Relaxed structures: Ca2RhZn3

Films of Ca2RhZn3 with (10-10) faces were cut to different thicknesses. Each has the bulk's composition, and bare surfaces. Indices refer to the conventional cell of the ordered crystal (P63/mmc). The in-plane lattice was held at the bulk's, and all atoms relaxed.

Ca2RhZn3 (P63/mmc), relaxed in PBEsol:
{"group": "P6_3/mmc", "cell": {"a": 5.329, "c": 8.879}, "sites": [["Ca", "4f", "1/3", "2/3", 0.0543], ["Rh", "2a", 0, 0, 0], ["Zn", "6h", 0.1624, 0.3247, 0.75]]}

The (10-10) surface of Ca2RhZn3 (P63/mmc), 4.6 Å film, relaxed in r2SCAN:
12
Lattice="5.3697 0 0 0 8.9647 0 0 0 16.077" pbc="T T F"
Ca 0 0.336 6.385
Ca 0 4.147 6.385
Zn 2.685 2.241 6.541
Zn 1.336 6.723 7.446
Zn 4.034 6.723 7.446
Rh 2.685 0 8.038
Rh 2.685 4.482 8.038
Zn 1.336 2.241 8.631
Zn 4.034 2.241 8.631
Zn 2.685 6.723 9.536
Ca 0 4.818 9.692
Ca 0 8.629 9.692

The (10-10) surface of Ca2RhZn3 (P63/mmc), 4.6 Å film, relaxed in PBEsol:
12
Lattice="5.3295 0 0 0 8.8789 0 0 0 16.077" pbc="T T F"
Ca 0 0.344 6.409
Ca 0 4.095 6.409
Zn 2.665 2.22 6.542
Zn 1.323 6.659 7.437
Zn 4.006 6.659 7.437
Rh 2.665 0 8.038
Rh 2.665 4.439 8.038
Zn 1.323 2.22 8.64
Zn 4.006 2.22 8.64
Zn 2.665 6.659 9.535
Ca 0 4.784 9.668
Ca 0 8.535 9.668

The (10-10) surface of Ca2RhZn3 (P63/mmc), 9.2 Å film, relaxed in r2SCAN:
24
Lattice="5.3697 0 0 0 8.9647 0 0 0 20.6925" pbc="T T F"
Ca 0 0.34 6.371
Ca 0 4.143 6.371
Zn 2.685 2.241 6.633
Zn 1.408 6.723 7.405
Zn 3.962 6.723 7.405
Rh 2.685 4.485 7.979
Rh 2.685 8.962 7.979
Zn 1.323 2.241 8.747
Zn 4.047 2.241 8.747
Ca 0 4.971 9.587
Zn 2.685 6.723 9.625
Ca 0 8.476 9.587
Ca 2.685 0.488 11.106
Zn 0 2.241 11.067
Ca 2.685 3.994 11.106
Zn 1.362 6.723 11.945
Zn 4.008 6.723 11.945
Rh 0 0.002 12.714
Rh 0 4.48 12.714
Zn 1.277 2.241 13.288
Zn 4.092 2.241 13.288
Zn 0 6.723 14.059
Ca 2.685 4.822 14.321
Ca 2.685 8.625 14.321

The (10-10) surface of Ca2RhZn3 (P63/mmc), 9.2 Å film, relaxed in PBEsol:
24
Lattice="5.3295 0 0 0 8.8789 0 0 0 20.6925" pbc="T T F"
Ca 0 0.349 6.414
Ca 0 4.09 6.414
Zn 2.665 2.22 6.64
Zn 1.384 6.659 7.41
Zn 3.946 6.659 7.41
Rh 2.665 4.441 7.997
Rh 2.665 8.878 7.997
Zn 1.312 2.22 8.762
Zn 4.018 2.22 8.762
Ca 0 4.926 9.592
Zn 2.665 6.659 9.623
Ca 0 8.392 9.592
Ca 2.665 0.487 11.1
Zn 0 2.22 11.069
Ca 2.665 3.952 11.1
Zn 1.353 6.659 11.93
Zn 3.977 6.659 11.93
Rh 0 0.001 12.695
Rh 0 4.438 12.695
Zn 1.281 2.22 13.282
Zn 4.049 2.22 13.282
Zn 0 6.659 14.053
Ca 2.665 4.789 14.279
Ca 2.665 8.529 14.279

The (10-10) surface of Ca2RhZn3 (P63/mmc), 13.8 Å film, relaxed in r2SCAN:
36
Lattice="5.3697 0 0 0 8.9647 0 0 0 25.308" pbc="T T F"
Ca 0 0.344 6.351
Ca 0 4.138 6.351
Zn 2.685 2.241 6.606
Zn 1.408 6.723 7.373
Zn 3.962 6.723 7.373
Rh 2.685 0 7.982
Rh 2.685 4.482 7.982
Zn 1.314 2.241 8.728
Zn 4.056 2.241 8.728
Ca 0 4.961 9.556
Zn 2.685 6.723 9.61
Ca 0 8.486 9.556
Ca 2.685 0.493 11.091
Ca 2.685 3.989 11.091
Zn 0 2.241 11.159
Zn 1.297 6.723 11.916
Zn 4.072 6.723 11.916
Rh 0 0 12.654
Rh 0 4.482 12.654
Zn 1.297 2.241 13.392
Zn 4.072 2.241 13.392
Zn 0 6.723 14.149
Ca 2.685 4.976 14.217
Ca 2.685 8.471 14.217
Zn 2.685 2.241 15.698
Ca 0 0.478 15.752
Ca 0 4.004 15.752
Zn 1.314 6.723 16.58
Zn 4.056 6.723 16.58
Rh 2.685 0 17.326
Rh 2.685 4.482 17.326
Zn 1.408 2.241 17.935
Zn 3.962 2.241 17.935
Zn 2.685 6.723 18.702
Ca 0 4.827 18.957
Ca 0 8.62 18.957

The (10-10) surface of Ca2RhZn3 (P63/mmc), 13.8 Å film, relaxed in PBEsol:
36
Lattice="5.3295 0 0 0 8.8789 0 0 0 25.308" pbc="T T F"
Ca 0 0.354 6.409
Ca 0 4.086 6.409
Zn 2.665 2.22 6.633
Zn 1.384 6.659 7.397
Zn 3.946 6.659 7.397
Rh 2.665 0.001 8.014
Rh 2.665 4.439 8.014
Zn 1.305 2.22 8.764
Zn 4.024 2.22 8.764
Ca 0 4.917 9.579
Zn 2.665 6.659 9.625
Ca 0 8.401 9.579
Ca 2.665 0.491 11.103
Ca 2.665 3.948 11.103
Zn 0 2.22 11.161
Zn 1.296 6.659 11.918
Zn 4.034 6.659 11.918
Rh 0 0 12.654
Rh 0 4.439 12.654
Zn 1.296 2.22 13.39
Zn 4.034 2.22 13.39
Zn 0 6.659 14.147
Ca 2.665 4.931 14.205
Ca 2.665 8.388 14.205
Ca 0 0.478 15.729
Zn 2.665 2.22 15.683
Ca 0 3.962 15.729
Zn 1.305 6.659 16.544
Zn 4.024 6.659 16.544
Rh 2.665 -0.001 17.293
Rh 2.665 4.44 17.293
Zn 1.384 2.22 17.911
Zn 3.946 2.22 17.911
Zn 2.665 6.659 18.675
Ca 0 4.793 18.899
Ca 0 8.525 18.899
